Relaxed structures: Os(0001) on N-ended Ta2N(11−21) (ε-Fe2N structure)

The metal film is strained to fit the substrate, and the learned potential PET-MAD placed it. DFT then relaxed the substrate's upper half and the film's two nearest planes, with the rest of the film rigid.

The substrate's slab alone (12 N and 24 Ta atoms), relaxed in r2SCAN+rVV10:
36
Lattice="7.2167 0 0 1.4244 7.0747 0 0 0 27.3255" pbc="T T F"
N 1.862 1.575 5.519
N 7.181 3.943 5.5
Ta 6.937 1.785 5.663
Ta 5.106 4.09 5.675
Ta 3.019 6.564 5.657
Ta 3.993 1.327 5.938
Ta 2.045 3.654 5.948
Ta 7.42 6.055 5.875
N 3.555 4.91 6.831
Ta 1.729 1.429 7.822
Ta 5.095 6.152 7.803
Ta 7.042 3.779 7.851
N 7.208 5.921 7.96
Ta 5.968 0.986 8.215
Ta 4.059 3.332 8.212
Ta 2.098 5.686 8.199
N 7.47 2.177 9.187
N 3.608 6.893 9.187
Ta 3.658 1.079 10.135
Ta 7.063 5.779 10.135
Ta 1.72 3.397 10.176
N 3.84 3.192 10.396
Ta 0.678 0.546 10.533
Ta 4.054 5.289 10.523
Ta 5.979 2.891 10.59
N 5.6 6.584 11.441
Ta 5.637 0.681 12.46
Ta 3.674 2.985 12.519
Ta 1.761 5.394 12.585
Ta 0.781 2.565 12.671
Ta 6.019 4.878 12.656
Ta 2.652 0.197 12.768
N 0.534 0.436 12.829
N 3.858 5.105 12.854
N 4.121 1.351 13.6
N 7.648 4.281 13.601

The strained film alone (32 Os atoms), relaxed in r2SCAN+rVV10:
32
Lattice="7.2167 0 0 1.4244 7.0747 0 0 0 27.3255" pbc="T T F"
Os 5.806 0.881 15.754
Os 3.278 1.765 15.754
Os 0.749 2.649 15.754
Os 5.438 3.534 15.754
Os 2.91 4.418 15.754
Os 7.598 5.302 15.754
Os 5.07 6.187 15.754
Os 2.542 7.071 15.754
Os 4.254 0.573 17.853
Os 1.725 1.457 17.853
Os 6.414 2.341 17.853
Os 3.886 3.226 17.853
Os 1.357 4.11 17.853
Os 6.046 4.994 17.853
Os 3.518 5.879 17.853
Os 8.206 6.763 17.853
Os 5.806 0.883 20.008
Os 3.277 1.767 20.008
Os 0.749 2.652 20.008
Os 5.438 3.536 20.008
Os 2.91 4.42 20.008
Os 7.598 5.305 20.008
Os 5.07 6.189 20.008
Os 2.542 7.073 20.008
Os 4.243 0.588 22.163
Os 1.715 1.473 22.163
Os 6.403 2.357 22.163
Os 3.875 3.241 22.163
Os 1.347 4.125 22.163
Os 6.035 5.01 22.163
Os 3.507 5.894 22.163
Os 8.195 6.779 22.163
